Relaxed crystal structures

Ti3WC4 (I4/mmm), relaxed in r2SCAN:
{"group": "I4/mmm", "cell": {"a": 4.32, "c": 8.66}, "sites": [["Ti", "2a", 0, 0, 0], ["Ti", "4d", 0, 0.5, 0.25], ["W", "2b", 0, 0, 0.5], ["C", "4c", 0, 0.5, 0], ["C", "4e", 0, 0, 0.2488]]}
